Relaxed surfaces of Na7CuTa4Sb4O24 (P-4)

Miller indices refer to the conventional cell with roughly a = 7.7 Å, c = 7.7 Å. A slab's termination, or an adsorbate's site, needn't be the most stable one. Unless it was free, the lattice is the bulk crystal's, which may come from another functional.

A (001) slab (2 Cu, 14 Na, 48 O, 8 Sb and 8 Ta atoms), relaxed in r2SCAN with the first 29 atoms held:
80
Lattice="7.7162 0 0 0 7.7162 0 0 0 28.8574" pbc="T T F"
Ta 1.939 1.939 11.666
Sb 5.781 1.933 11.677
Sb 1.935 5.784 11.677
Ta 5.777 5.777 11.666
O 5.974 0.002 12.049
O 7.712 2.171 11.985
O 0.004 5.545 11.985
O 1.743 7.715 12.049
Na 3.858 0 13.47
Na 0 0 13.594
O 2.304 2.315 13.597
O 5.401 2.304 13.592
Cu 3.858 3.858 13.594
O 2.315 5.412 13.592
O 5.412 5.401 13.597
Na 0 3.858 13.718
O 0.002 1.743 15.139
O 7.715 5.974 15.139
O 2.171 0.004 15.203
O 5.545 7.712 15.203
Sb 1.933 1.935 15.511
Ta 5.777 1.939 15.522
Ta 1.939 5.777 15.522
Sb 5.784 5.781 15.511
O 1.658 3.855 15.82
O 6.059 3.861 15.82
O 3.853 2.095 15.909
O 3.863 5.622 15.909
Na 3.858 0 17.317
O 7.651 1.615 7.425
O 0.065 6.101 7.425
O 5.419 0.062 7.549
O 2.297 7.654 7.549
Sb 1.922 1.919 7.717
Sb 5.794 5.797 7.717
Ta 5.842 1.887 7.969
O 6.091 3.805 8.003
O 1.626 3.911 8.003
Ta 1.875 5.829 7.969
O 3.919 2.204 8.051
O 3.797 5.512 8.051
Na 3.858 0 9.527
Na 0 0 9.626
O 1.652 1.659 9.706
Na 3.858 3.858 9.667
O 6.064 6.057 9.706
O 6.151 1.583 9.783
Na 0 3.858 9.802
O 1.565 6.133 9.783
O 3.869 1.658 11.333
O 5.622 3.843 11.254
O 2.094 3.873 11.254
O 3.847 6.059 11.333
Na 0 0 17.385
O 1.588 1.59 17.41
O 6.119 1.598 17.424
O 1.597 6.118 17.424
O 6.129 6.126 17.41
Na 0 3.858 17.48
Na 3.858 3.858 17.456
O 3.853 1.782 18.845
O 1.892 3.854 18.824
O 5.825 3.862 18.824
O 3.863 5.934 18.845
Ta 1.975 1.963 19.361
Sb 5.745 1.965 19.37
Sb 1.971 5.751 19.37
Ta 5.741 5.753 19.361
O 5.789 0.014 19.838
O 7.702 1.991 19.816
O 0.014 5.725 19.816
O 1.927 7.703 19.838
Na 0 0 21.048
O 2.518 2.521 21.108
O 5.198 5.195 21.108
Na 3.858 0 21.189
O 5.217 2.495 21.187
Na 0 3.858 21.235
Cu 3.858 3.858 21.171
O 2.499 5.221 21.187

A (100) slab (2 Cu, 14 Na, 48 O, 8 Sb and 8 Ta atoms), relaxed in r2SCAN with the first 32 atoms held:
80
Lattice="7.6895 0 0 0 7.7162 0 0 0 28.7939" pbc="T T F"
O 3.846 1.617 12.929
O 3.844 6.1 12.93
O 2.226 3.861 12.97
O 6.144 0.002 13.055
Sb 5.773 1.933 13.248
Sb 1.917 5.781 13.245
Ta 1.928 1.939 13.252
Ta 5.762 5.777 13.252
O 5.375 3.853 13.407
O 1.609 7.712 13.484
O 7.687 2.304 13.628
O 0.003 5.401 13.617
Na 3.723 0 15.171
Na 7.566 0 15.171
O 5.463 1.658 15.168
O 2.314 2.095 15.176
Cu 0 3.858 15.171
Na 3.845 3.858 15.171
O 2.314 5.622 15.166
O 5.463 6.059 15.174
O 0.003 2.315 16.725
O 7.687 5.412 16.714
O 1.609 0.004 16.858
O 5.375 3.863 16.934
Sb 1.917 1.935 17.096
Ta 5.762 1.939 17.09
Ta 1.928 5.777 17.09
Sb 5.773 5.784 17.094
O 6.144 7.715 17.286
O 3.844 1.616 17.412
O 2.226 3.855 17.371
O 3.846 6.099 17.413
Na 4.046 3.961 7.223
O 5.528 1.692 7.439
O 5.485 6.011 7.431
Na 7.326 7.6 7.4
Na 3.928 7.706 7.462
O 2.053 2.532 7.551
O 2.032 5.263 7.584
Cu 0.813 3.893 7.982
O 1.622 0.019 9.001
O 0.037 2.476 9.066
O 0.018 5.292 9.053
Ta 5.745 1.943 9.223
O 5.302 3.854 9.263
Sb 5.779 5.768 9.286
Sb 1.977 1.941 9.439
Ta 2.02 5.82 9.466
O 6.204 0.005 9.554
O 3.852 1.535 9.663
O 3.851 6.186 9.689
O 2.246 3.879 9.947
Na 0.068 3.848 11.249
Na 4.171 0.026 11.325
Na 7.627 0.039 11.312
O 1.538 1.672 11.335
O 6.064 2.144 11.346
Na 4.081 3.795 11.333
O 6.028 5.589 11.299
O 1.481 6.048 11.352
O 6.011 2.084 18.966
O 1.432 6.028 19.016
O 1.563 1.726 19.071
Na 7.635 3.678 19.148
O 6.082 5.543 19.082
Na 7.45 0.208 19.218
Na 4.135 3.563 19.244
Na 4.234 0.219 19.252
Sb 1.884 5.807 20.841
O 3.825 5.949 20.828
Ta 1.868 1.883 20.898
O 2.07 3.871 20.861
Ta 5.835 5.726 20.916
O 3.791 1.81 21.018
O 5.902 7.649 21.074
O 1.772 7.685 21.324
O 0.057 2.095 21.429
O 5.57 3.905 21.37
O 0.03 5.584 21.423
Sb 5.724 1.885 21.903

A (102) slab (3 Cu, 21 Na, 72 O, 12 Sb and 12 Ta atoms), relaxed in r2SCAN with the first 46 atoms held:
120
Lattice="7.7162 0 0 0 17.242 0 0 0 25.2279" pbc="T T F"
Na 3.858 3.484 10.653
Na 3.858 12.105 10.651
O 2.095 7.919 10.891
O 5.622 7.91 10.895
O 7.712 6.09 11.014
O 3.853 14.608 10.978
O 1.616 10.602 11.263
O 6.099 10.604 11.264
Ta 1.939 6.024 11.403
Sb 5.781 6.014 11.396
Sb 1.933 14.642 11.405
Ta 5.777 14.641 11.393
O 2.315 1.368 11.572
O 5.412 1.356 11.572
O 3.861 5.906 11.796
O 0.002 14.635 11.823
O 1.743 4.117 11.926
O 5.974 4.12 11.925
Na 0 8.543 12.154
Na 0 17.163 12.152
Na 3.858 8.597 12.263
Cu 3.858 17.218 12.263
O 5.545 13.044 12.546
O 2.171 13.051 12.542
O 3.863 10.858 12.846
O 2.304 15.836 12.949
O 0.004 2.203 12.951
O 5.401 15.828 12.958
Sb 1.935 2.554 13.12
Ta 5.777 2.554 13.133
Ta 1.939 11.169 13.123
Sb 5.784 11.178 13.131
O 3.855 2.938 13.274
O 1.617 6.591 13.264
O 6.1 6.591 13.261
O 7.715 11.516 13.378
O 1.658 9.317 13.713
O 6.059 9.321 13.71
Na 0 5.144 13.984
Na 0 13.765 13.984
Na 3.858 5.198 14.093
Na 3.858 13.82 14.094
O 2.095 1.013 14.332
O 5.622 1.004 14.337
O 3.853 7.701 14.419
O 7.712 16.426 14.455
O 4.857 4.417 6.812
O 2.02 14.435 6.984
O 7.492 13.293 7.424
Na 0.153 15.989 7.371
Na 3.74 16.533 7.37
O 5.944 0 7.772
O 1.726 0.318 7.764
Sb 2.015 4.206 7.904
O 0.039 4.706 7.986
O 3.993 12.874 7.971
Ta 1.976 12.991 8.042
Ta 5.905 4.304 8.211
O 2.396 8.127 8.232
O 6.027 10.796 8.223
Sb 5.884 12.641 8.169
O 5.182 8.082 8.338
O 1.737 11.057 8.334
Na 0.294 7.054 8.542
Cu 3.763 6.97 8.788
O 5.651 2.714 9.108
O 2.005 2.828 9.213
O 2.424 5.598 9.355
O 3.843 0.571 9.509
Ta 1.887 0.705 9.506
Sb 5.798 0.678 9.518
O 5.213 5.588 9.464
O 0.012 9.102 9.497
Ta 5.742 9.367 9.603
Sb 1.968 9.498 9.577
O 1.698 13.423 9.821
O 7.677 1.095 9.949
O 3.867 9.939 9.898
O 6.041 13.269 9.924
O 1.637 16.159 10.217
O 6.057 16.156 10.33
Na 0.071 3.197 10.662
Na 0.031 12.093 10.826
O 1.647 3.798 14.633
O 6.047 3.85 14.652
Ta 5.766 7.824 14.848
Sb 1.95 7.801 14.895
Sb 5.801 16.419 14.908
Ta 1.903 16.443 15.012
O 5.255 11.522 15.053
O 2.434 11.571 15.108
O 5.954 14.42 15.234
O 3.857 16.184 15.21
O 7.714 7.868 15.313
O 1.752 14.353 15.397
Na 7.713 10.204 15.521
Cu 3.848 10.316 15.665
O 5.204 9.083 16.223
O 7.586 12.249 16.249
O 5.656 6.323 16.314
O 2.088 6.387 16.269
O 2.477 9.133 16.292
Ta 1.912 4.242 16.417
O 3.845 4.388 16.351
Na 4.055 1.504 16.545
Sb 5.824 4.346 16.486
Ta 5.885 13.098 16.54
Sb 1.908 12.863 16.643
O 5.98 16.899 16.749
O 0.038 4.767 16.791
O 3.978 13.062 16.842
O 1.658 16.822 16.785
Na 7.65 1.407 16.931
Na 0.041 6.913 17.304
Na 3.849 7.513 17.252
O 1.884 2.734 17.362
O 5.825 2.819 17.527
Na 4.198 15.535 17.458
Na 7.64 15.714 17.691
O 6.27 14.017 18.037

A (201) slab (3 Cu, 21 Na, 72 O, 12 Sb and 12 Ta atoms), relaxed in r2SCAN with the first 44 atoms held:
120
Lattice="7.7162 0 0 0 17.2061 0 0 0 25.2997" pbc="T T F"
Na 0 8.47 10.898
Na 3.858 0.085 11.008
Na 3.858 8.579 10.953
Na 0 17.182 10.953
O 2.315 12.715 11.289
O 5.412 12.705 11.297
O 7.712 5.824 11.458
O 1.658 10.025 11.681
O 6.059 10.027 11.676
O 3.855 14.992 11.709
Ta 1.939 6.005 11.809
Sb 5.781 5.993 11.809
Sb 1.935 14.592 11.816
Ta 5.777 14.599 11.826
O 0.004 14.21 11.891
O 2.171 1.976 11.952
O 5.545 1.973 11.96
O 3.861 6.146 12.194
O 1.616 16.456 12.398
O 6.099 16.458 12.398
Na 0 11.905 12.622
Na 0 3.413 12.677
Na 3.858 3.523 12.733
Cu 3.858 12.016 12.677
O 1.617 7.575 12.957
O 6.1 7.573 12.956
O 3.853 9.156 13.215
O 1.743 4.793 13.372
O 5.974 4.794 13.369
O 3.863 0.404 13.511
Ta 1.939 0.82 13.546
Sb 5.784 0.831 13.547
O 7.715 1.25 13.542
Sb 1.933 9.44 13.536
Ta 5.777 9.432 13.528
O 2.095 14.086 13.711
O 5.622 14.082 13.719
O 0.002 9.686 13.875
O 2.304 11.321 14.055
O 5.401 11.321 14.067
Na 0 15.343 14.347
Na 0 6.849 14.401
Na 3.858 15.452 14.401
Na 3.858 6.958 14.456
Na 0.113 1.673 7.31
O 0.831 16.5 7.286
Na 3.92 10.695 7.69
O 3.92 8.265 8.031
O 2.427 5.83 8.055
O 0.012 7.298 8.108
O 1.618 2.979 8.227
O 6.224 3.019 8.218
Na 0.15 4.755 8.249
O 5.18 5.881 8.176
O 3.846 16.072 8.237
Sb 5.845 16.247 8.312
Ta 5.805 7.625 8.507
Sb 2.035 7.668 8.463
O 5.555 12.226 8.484
O 2.17 12.271 8.539
Ta 2.027 16.332 8.612
Na 7.659 13.303 8.713
O 1.631 9.524 8.751
O 6.104 9.491 8.924
Cu 3.831 5.143 9.202
Na 3.925 13.565 9.318
O 6.019 0.567 9.481
O 1.813 0.574 9.699
O 3.881 2.297 9.805
O 1.582 14.976 9.826
O 6 15.049 9.84
Ta 5.81 2.577 9.906
Sb 1.951 2.615 10.024
Sb 5.797 11.138 10.018
Ta 1.918 11.151 9.963
O 3.855 10.692 10.13
O 0.008 11.526 10.15
O 2.1 7.325 10.346
O 5.684 7.338 10.35
O 0.01 2.701 10.513
O 2.447 4.545 10.503
O 5.266 4.543 10.474
O 2.47 2.281 14.845
O 5.244 2.283 14.899
O 0 12.825 14.89
O 1.704 16.742 15.011
O 6.041 16.755 15.019
O 7.7 3.828 15.224
O 3.843 4.702 15.163
Sb 1.933 4.187 15.325
Sb 5.788 12.912 15.346
Ta 5.784 4.237 15.436
Ta 1.935 12.891 15.39
O 2.347 8.886 15.476
O 5.545 8.878 15.502
O 3.846 13.092 15.548
O 1.585 6.18 15.728
O 6.088 6.23 15.832
Cu 3.82 1.654 16.172
Na 7.632 10.421 16.151
Na 3.921 10.708 16.334
O 6.171 14.523 16.485
O 1.527 14.489 16.644
Ta 1.784 7.651 16.781
O 1.706 11.684 16.753
O 5.972 11.738 16.827
Ta 5.837 16.424 16.823
O 3.895 15.872 16.872
Sb 1.957 16.366 16.856
Sb 5.827 7.705 17.047
O 5.186 0.952 17.213
O 1.991 3.82 17.159
O 5.666 3.884 17.194
O 2.408 0.986 17.306
Na 0.159 2.384 17.304
O 0.06 8.226 17.314
O 7.711 16.691 17.451
Na 7.655 13.104 17.726
Na 3.749 4.801 18.018
O 3.08 7.288 17.961

A (001) slab (4 Cu, 28 Na, 96 O, 16 Sb and 16 Ta atoms), relaxed in r2SCAN with the first 58 atoms held:
160
Lattice="10.9123 0 0 0 10.9123 0 0 0 28.8574" pbc="T T F"
Ta 2.742 0 11.666
Ta 8.17 0 11.666
Sb 5.458 2.721 11.677
Sb 10.91 2.735 11.677
Ta 2.714 5.457 11.666
Ta 8.198 5.456 11.666
Sb 0.002 8.177 11.677
Sb 5.454 8.191 11.677
O 9.681 1.233 12.049
O 1.532 1.538 11.985
O 3.924 3.918 11.985
O 6.687 4.223 12.049
O 4.225 6.689 12.049
O 6.988 6.995 11.985
O 9.38 9.374 11.985
O 1.231 9.679 12.049
Na 8.184 2.728 13.47
Na 2.728 8.184 13.47
Na 0 0 13.594
O 3.266 0.008 13.597
Cu 5.456 0 13.594
O 5.464 2.19 13.592
O 10.905 3.266 13.592
O 2.19 5.449 13.597
Cu 0 5.456 13.594
Na 5.456 5.456 13.594
O 8.722 5.464 13.597
O 0.008 7.646 13.592
O 5.449 8.722 13.592
O 7.646 10.905 13.597
Na 2.728 2.728 13.718
Na 8.184 8.184 13.718
O 1.233 1.231 15.139
O 4.223 4.225 15.139
O 6.689 6.687 15.139
O 9.679 9.681 15.139
O 9.374 1.532 15.203
O 6.995 3.924 15.203
O 3.918 6.988 15.203
O 1.538 9.38 15.203
Sb 2.735 0.002 15.511
Ta 0 2.742 15.522
Ta 5.456 2.714 15.522
Sb 2.721 5.454 15.511
Sb 8.191 5.458 15.511
Ta 0 8.17 15.522
Ta 5.457 8.198 15.522
Sb 8.177 10.91 15.511
O 3.898 1.554 15.82
O 1.558 3.902 15.82
O 9.355 7.01 15.82
O 7.014 9.358 15.82
O 6.706 1.244 15.909
O 9.662 4.213 15.909
O 1.25 6.7 15.909
O 4.206 9.669 15.909
Na 8.184 2.728 17.317
Na 2.728 8.184 17.317
Sb 8.299 5.435 7.049
O 1.267 1.203 7.285
O 9.655 9.67 7.317
O 9.4 1.481 7.381
O 4.363 4.142 7.416
O 1.536 9.404 7.428
Sb 2.676 5.433 7.549
O 6.72 6.75 7.506
O 4.01 7.092 7.529
O 7.022 3.879 7.589
O 9.768 4.118 7.844
O 6.969 9.463 7.842
Sb 8.275 10.908 7.845
Sb 2.676 0.003 7.866
O 6.725 1.188 7.863
O 3.971 1.469 7.905
Ta 0.039 2.616 7.95
Ta 5.508 2.785 7.909
O 9.492 6.973 7.857
Ta 5.498 8.12 7.908
O 4.227 9.729 7.947
Ta 10.906 8.264 7.966
O 1.489 3.772 8.185
O 1.204 6.848 8.217
Na 5.576 5.447 9.396
Na 8.199 3.063 9.507
Na 2.815 7.967 9.541
Na 5.489 0.014 9.603
Na 10.786 5.425 9.561
Na 8.14 7.819 9.632
O 2.248 0.031 9.746
O 5.44 3.137 9.742
O 3.127 5.449 9.695
O 5.496 7.772 9.744
O 8.624 10.901 9.739
O 10.811 2.179 9.758
Na 2.848 2.895 9.799
O 7.868 5.447 9.824
O 10.815 8.738 9.764
Na 10.892 0 10.083
O 4.214 1.247 11.244
O 1.237 4.19 11.248
O 7.005 1.557 11.322
O 9.722 6.714 11.262
O 3.896 9.353 11.317
O 6.675 9.684 11.263
O 9.384 3.87 11.369
O 1.572 7.049 11.359
Na 5.441 5.459 17.348
Na 10.896 0.003 17.358
O 0.002 2.255 17.429
O 5.453 3.201 17.427
O 3.202 5.45 17.417
O 7.691 5.454 17.41
O 5.455 7.715 17.427
O 0 8.66 17.429
O 2.235 10.91 17.408
O 8.656 10.907 17.418
Na 2.76 2.772 17.479
Na 0.015 5.454 17.452
Na 8.218 8.226 17.477
Na 5.473 10.91 17.455
O 4.061 1.39 18.83
O 6.925 1.462 18.838
O 1.394 4.071 18.823
O 9.517 6.847 18.83
O 1.47 6.918 18.839
O 6.851 9.526 18.823
O 9.443 3.996 18.851
O 3.987 9.452 18.851
Ta 8.236 5.45 19.33
Ta 2.78 10.906 19.331
Ta 8.127 0.01 19.386
Sb 5.478 2.676 19.368
Sb 0.013 2.782 19.367
Ta 2.671 5.467 19.385
Sb 0.022 8.133 19.367
Sb 5.469 8.238 19.369
O 1.407 1.419 19.827
O 9.563 1.377 19.848
O 4.064 4.037 19.826
O 6.821 4.081 19.847
O 4.107 6.833 19.848
O 6.863 6.875 19.827
O 1.365 9.538 19.847
O 9.521 9.494 19.826
Na 0.009 0.001 21.048
Na 5.466 5.457 21.047
O 3.537 0.005 21.115
O 7.306 0.004 21.1
O 1.85 5.46 21.1
O 8.993 5.46 21.115
Cu 5.425 0.001 21.165
O 5.406 1.917 21.184
Na 8.395 2.928 21.21
O 10.855 3.543 21.184
Cu 10.882 5.457 21.164
O 10.863 7.373 21.184
Na 2.936 8.381 21.21
O 5.398 8.999 21.184
Na 2.964 2.503 21.251
Na 8.423 7.956 21.251

A (100) slab (4 Cu, 28 Na, 96 O, 16 Sb and 16 Ta atoms), relaxed in r2SCAN:
160
Lattice="7.7162 0 0 0 15.3789 0 0 0 30.3418" pbc="T T F"
Na 3.908 11.247 7.149
Na 7.672 11.665 7.213
Na 7.695 8.195 7.381
O 6.081 9.94 7.395
O 1.659 9.983 7.429
O 5.443 12.999 7.532
O 2.419 13.237 7.46
Cu 4.008 14.394 7.617
O 5.367 0.016 8.649
O 2.116 7.595 8.83
O 5.577 7.611 8.947
O 3.776 2.329 8.989
O 7.694 5.976 8.978
O 2.238 0.082 9.097
O 0.028 13.636 9.131
Sb 5.804 9.605 9.226
Ta 1.931 9.653 9.182
O 3.869 9.86 9.234
Sb 5.726 1.894 9.292
Ta 5.828 13.346 9.319
Sb 1.978 13.44 9.317
O 0.067 1.736 9.548
Ta 1.993 1.899 9.541
O 1.68 3.916 9.507
Sb 1.885 5.835 9.513
O 5.97 3.909 9.552
O 3.85 5.604 9.644
Ta 5.811 5.841 9.576
O 0.013 9.301 9.603
O 1.744 11.53 9.751
O 6.012 11.51 9.809
O 3.885 13.334 9.869
Na 0.001 0.017 11.199
O 5.502 1.661 11.246
Na 7.694 3.714 11.231
Na 0.051 11.384 11.23
Na 3.821 11.373 11.19
Na 3.928 3.746 11.314
Na 3.827 7.68 11.334
Na 0.058 7.85 11.317
O 5.602 9.256 11.275
O 1.699 13.855 11.306
O 6.035 13.943 11.321
Na 3.913 15.181 11.321
O 2.281 1.699 11.357
O 1.634 6.166 11.375
O 6.069 6.186 11.368
O 2.144 9.237 11.351
O 1.623 3.851 12.916
O 6.086 3.875 12.883
O 3.858 5.507 12.918
O 1.609 11.538 12.941
O 6.117 11.54 12.887
O 3.865 13.178 12.95
O 0.015 1.575 12.985
O 0.002 9.233 13.117
Sb 1.945 9.592 13.225
Ta 5.783 9.632 13.158
Ta 1.931 13.445 13.17
Sb 5.802 13.481 13.178
Sb 1.935 1.947 13.334
Ta 5.778 1.944 13.251
Ta 1.93 5.755 13.338
Sb 5.77 5.773 13.34
O 3.863 2.345 13.428
O 3.868 9.987 13.404
O 0.006 13.77 13.549
O 2.329 0.034 13.639
O 5.397 0.026 13.618
O 7.708 6.066 13.567
O 5.388 7.686 13.641
O 2.317 7.679 13.721
Na 0.018 11.664 15.032
Cu 3.852 0.007 15.147
O 6.074 9.955 15.136
Na 3.861 11.517 15.088
O 2.16 13.048 15.137
O 5.591 13.054 15.123
Na 0.016 0.155 15.169
O 6.047 2.237 15.157
O 1.643 2.266 15.205
O 2.125 5.365 15.219
O 5.557 5.359 15.205
Cu 3.864 7.696 15.195
Na 7.7 7.844 15.173
O 1.669 9.927 15.185
Na 3.855 3.828 15.254
Na 7.698 3.975 15.31
O 5.399 15.368 16.621
O 2.32 7.716 16.724
O 5.388 7.723 16.703
O 2.328 15.375 16.701
O 7.71 6.081 16.793
O 0.008 13.755 16.775
O 3.848 2.298 16.938
O 3.853 10.034 16.914
Sb 5.781 9.636 17.008
Ta 5.786 13.444 17.003
Sb 1.946 13.462 17.002
Sb 5.771 1.903 17.116
Ta 1.938 9.633 17.09
O 7.714 1.543 17.225
Ta 1.933 1.942 17.183
Sb 1.914 5.792 17.164
Ta 5.785 5.756 17.172
O 6.107 3.849 17.401
O 3.851 5.488 17.392
O 7.701 9.264 17.357
O 6.093 11.541 17.426
O 3.858 13.196 17.424
O 1.599 3.85 17.455
O 1.63 11.565 17.458
Na 7.658 0.16 19.025
O 5.572 1.547 18.991
O 6.017 6.166 19.036
O 1.681 6.253 19.021
Na 3.803 7.491 19.021
O 5.435 9.389 18.985
Na 3.789 11.436 19.028
O 1.647 13.876 18.974
O 6.082 13.855 18.967
Na 3.89 15.37 19.008
O 2.115 1.567 19.067
Na 7.665 3.695 19.112
Na 7.715 7.707 19.143
O 2.214 9.35 19.096
Na 0.022 11.403 19.111
Na 3.895 3.684 19.152
O 1.705 3.821 20.532
O 3.832 5.644 20.473
O 5.972 3.84 20.59
O 7.703 1.611 20.739
O 3.866 13.293 20.698
O 7.649 9.426 20.794
Ta 5.723 9.589 20.801
O 1.746 11.599 20.789
O 6.036 11.606 20.835
Ta 1.905 13.53 20.766
Sb 5.831 13.525 20.829
Ta 1.888 5.657 21.023
Sb 5.738 5.751 21.025
Sb 1.912 1.915 21.116
O 3.847 2.17 21.108
Sb 1.99 9.583 21.05
Ta 5.785 1.963 21.16
O 7.688 5.947 21.211
O 5.478 7.772 21.245
O 3.94 10.018 21.353
O 0.022 13.666 21.364
O 2.139 15.301 21.395
O 5.601 15.285 21.512
O 2.349 7.706 21.693
Cu 3.709 6.705 22.725
O 2.273 5.309 22.81
O 1.635 2.251 22.947
O 6.057 2.294 22.913
O 5.297 5.548 22.882
Na 0.021 0.506 22.961
Na 0.044 3.976 23.129
Na 3.808 3.558 23.193
